Relaxed point defects in HgAl2Li2S5 (C2)

Each is one defect in a periodic cell, named by the atoms that it adds and removes. Nearby atoms may have rearranged, and its site needn't be the most stable one. Unless it was free, the lattice is the bulk crystal's, which may come from another functional.

P in place of one S atom (Al12Hg6Li12PS29, charge -1), loosely relaxed in r2SCAN:
60
Lattice="5.9701 -8.3448 0.1279 5.9701 8.3448 0.1279 0.1929 0 12.604" pbc="T T T"
P 5.967 -3.003 0.141
S 5.968 2.584 0.139
S 5.968 8.183 0.139
Al 1.819 -1.393 0.646
Al 7.833 -4.218 0.775
Al 7.762 1.321 0.821
S 3.464 0.061 1.193
S 9.473 -2.717 1.361
S 9.373 2.839 1.372
Hg 5.622 -1.596 2.078
Hg 5.479 -6.812 2.3
Hg 5.522 4.249 2.309
S 7.374 5.844 2.644
S 7.418 -5.331 2.656
S 7.269 0.245 2.676
Li 3.033 -4.108 3.295
Li 3.049 1.366 3.256
Li 8.94 -1.329 3.379
S 4.765 2.783 4.127
S 4.79 -2.768 4.156
S 10.721 0.014 4.227
Li 6.672 -4.157 4.676
Li 6.657 1.41 4.684
Li 6.652 6.986 4.672
S 2.583 -0.008 5.238
S 8.564 -2.77 5.337
S 8.551 2.784 5.361
Al 4.259 -1.433 5.842
Al 4.241 4.139 5.828
Al 10.213 1.346 5.956
S 6.064 -5.785 6.442
S 6.062 -0.191 6.442
S 6.063 5.358 6.443
Al 1.913 1.344 6.927
Al 7.867 -1.432 7.042
Al 7.885 4.137 7.057
S 3.562 -2.77 7.548
S 3.574 2.784 7.522
S 9.543 -0.007 7.645
Li 5.456 -4.152 8.205
Li 5.467 1.409 8.2
Li 5.47 6.988 8.213
S 7.336 -2.764 8.73
S 1.405 0.012 8.655
S 7.358 2.782 8.759
Li 3.184 -1.333 9.507
Li 9.089 -4.109 9.589
Li 9.08 1.371 9.624
S 4.708 -5.327 10.226
S 4.853 0.245 10.209
S 4.745 5.847 10.242
Hg 6.645 -6.808 10.575
Hg 6.593 4.248 10.571
Hg 6.507 -1.588 10.809
S 2.645 -2.72 11.522
S 2.75 2.836 11.509
S 8.66 0.064 11.687
Al 4.292 -4.213 12.107
Al 4.363 1.322 12.064
Al 10.305 -1.388 12.241

P in place of one S atom (Al12Hg6Li12PS29, charge +1), loosely relaxed in r2SCAN:
60
Lattice="5.9701 -8.3448 0.1279 5.9701 8.3448 0.1279 0.1929 0 12.604" pbc="T T T"
S 6.099 2.523 0.291
Al 1.823 -1.366 0.598
Al 7.862 -4.23 0.7
Al 8.043 1.454 0.865
S 3.538 0.058 1.236
S 9.514 -2.796 1.278
S 9.539 3.065 1.297
Hg 5.11 -1.771 2.067
Hg 5.57 4.24 2.382
Hg 5.5 -6.739 2.526
S 7.431 -5.284 2.597
S 7.383 5.882 2.611
S 7.936 0.413 2.922
Li 8.707 -1.888 3.283
Li 3.009 1.394 3.274
Li 8.96 4.232 3.436
P 9.946 0.172 3.8
S 4.75 2.75 4.126
S 4.846 -2.835 4.197
Li 6.701 -4.279 4.685
Li 6.677 6.808 4.698
Li 6.631 1.445 4.784
S 2.528 -0.065 5.171
S 8.5 -2.872 5.397
S 8.402 2.927 5.402
Al 4.221 -1.421 5.85
Al 9.96 1.385 5.892
Al 4.208 4.072 5.863
S 5.969 -5.93 6.293
S 6.034 -0.219 6.46
S 5.963 5.371 6.503
Al 1.838 1.27 6.881
Al 7.845 -1.466 7.045
Al 7.816 4.209 7.142
S 3.583 -2.77 7.544
S 3.497 2.7 7.507
S 9.467 0.007 7.616
Li 5.491 -4.2 8.086
Li 5.461 1.449 8.195
Li 5.382 7.008 8.226
S 1.376 -0.061 8.61
S 7.405 -2.826 8.761
S 7.359 2.804 8.821
Li 3.217 -1.288 9.445
Li 3.207 4.149 9.47
Li 9.149 1.438 9.618
S 4.837 -5.289 10.159
S 4.841 0.31 10.241
S 4.769 5.817 10.246
Hg 6.744 -1.189 10.417
Hg 6.659 -6.917 10.562
Hg 6.693 4.329 10.617
S 2.763 -2.626 11.473
S 2.786 2.783 11.514
S 8.742 0.1 11.74
Al 4.408 -4.128 11.97
Al 4.477 1.374 12.126
Al 10.384 -1.398 12.227
S 6.273 -2.927 12.619
S 6.198 8.208 12.724

P in place of one S atom (Al12Hg6Li12PS29, charge +3), loosely relaxed in r2SCAN:
60
Lattice="5.9701 -8.3448 0.1279 5.9701 8.3448 0.1279 0.1929 0 12.604" pbc="T T T"
S 5.909 -2.951 0.155
S 5.8 8.04 0.168
Al 1.877 -1.344 0.559
Al 7.676 -4.221 0.754
Al 7.824 1.333 0.79
S 9.375 -2.806 1.186
S 3.414 0.12 1.264
S 9.517 2.721 1.345
Hg 5.195 3.957 2.079
Hg 5.559 -1.344 2.331
P 11.317 -0.632 2.386
S 6.819 6.186 2.572
S 7.386 0.25 2.672
Hg 6.316 -6.903 2.761
S 7.565 -4.95 2.869
Li 8.894 -1.506 3.184
Li 3.317 -4.555 3.323
Li 3.24 1.548 3.352
S 4.538 -2.719 4.08
S 4.968 2.856 4.219
Li 6.694 1.305 4.728
Li 6.558 -3.869 4.803
Li 7.181 6.634 4.922
S 2.603 0.104 5.199
S 8.626 -2.632 5.321
S 8.498 2.76 5.443
Al 4.234 4.212 5.848
Al 4.221 -1.378 5.855
S 6.052 -5.753 6.395
S 6.049 -0.216 6.48
S 6.033 5.416 6.528
Al 10.028 1.698 6.57
Al 1.936 1.378 6.935
Al 7.861 -1.425 7.074
Al 7.805 4.175 7.122
S 3.516 -2.74 7.524
S 3.55 2.837 7.507
S 9.576 -0.043 7.773
Li 5.433 -4.022 8.212
Li 5.416 1.438 8.2
Li 5.54 7.021 8.237
S 1.44 0.032 8.653
S 7.391 -2.813 8.762
S 7.376 2.734 8.76
Li 3.151 -1.397 9.537
Li 3.131 4.135 9.518
Li 9.066 1.39 9.741
S 4.765 5.767 10.105
Hg 6.558 -6.618 10.241
S 4.641 -5.206 10.199
S 4.692 0.289 10.23
Hg 6.515 -1.3 10.45
Hg 6.606 4.208 10.551
S 2.648 -2.763 11.59
S 8.571 0.01 11.641
S 2.579 2.774 11.573
Al 10.153 -1.533 12.043
Al 4.297 1.365 12.099
Al 4.317 -4.227 12.17
S 6.175 2.563 12.698

P in place of one S atom (Al12Hg6Li12PS29, charge +2, atomic moments summing to 0.5 μB), loosely relaxed in r2SCAN:
60
Lattice="5.9701 -8.3448 0.1279 5.9701 8.3448 0.1279 0.1929 0 12.604" pbc="T T T"
S 6.075 2.552 0.29
Al 1.827 -1.377 0.598
Al 7.86 -4.236 0.72
Al 8.015 1.493 0.793
S 3.518 0.066 1.235
S 9.483 -2.765 1.345
S 9.533 3.059 1.296
Hg 5.045 -1.777 2.045
Hg 5.545 -6.885 2.178
Hg 5.57 4.254 2.396
S 7.39 -5.334 2.589
S 7.387 5.886 2.62
S 7.909 0.474 2.929
Li 8.359 -1.918 3.234
Li 3.031 -4.1 3.326
Li 3.01 1.392 3.27
P 9.838 0.42 3.755
S 4.746 2.752 4.119
S 4.909 -2.828 4.196
Li 6.745 -4.297 4.685
Li 6.83 6.74 4.768
Li 6.585 1.472 4.882
S 2.587 -0.066 5.17
S 8.57 -2.813 5.368
S 8.426 2.916 5.428
Al 4.262 -1.427 5.857
Al 4.235 4.076 5.853
Al 9.96 1.409 6.045
S 5.994 -5.962 6.27
S 6.063 -0.224 6.497
S 5.99 5.359 6.526
Al 1.879 1.25 6.876
Al 7.861 -1.483 7.059
Al 7.838 4.208 7.181
S 3.609 -2.773 7.547
S 3.5 2.72 7.495
S 9.493 -0.027 7.674
Li 5.501 -4.208 8.086
Li 5.457 1.466 8.207
Li 5.421 6.984 8.266
S 1.402 -0.063 8.609
S 7.426 -2.868 8.753
S 7.373 2.789 8.838
Li 3.229 -1.297 9.452
Li 3.237 4.14 9.482
Li 9.133 1.41 9.674
S 4.811 -5.291 10.149
S 4.827 0.321 10.237
S 4.762 5.815 10.275
Hg 6.661 -1.237 10.353
Hg 6.705 -6.82 10.463
Hg 6.685 4.331 10.606
S 2.763 -2.631 11.474
S 2.788 2.794 11.522
S 8.694 0.067 11.753
Al 4.413 -4.122 11.965
Al 4.471 1.376 12.127
Al 10.347 -1.406 12.251
S 6.272 -2.93 12.62
S 6.204 8.196 12.681
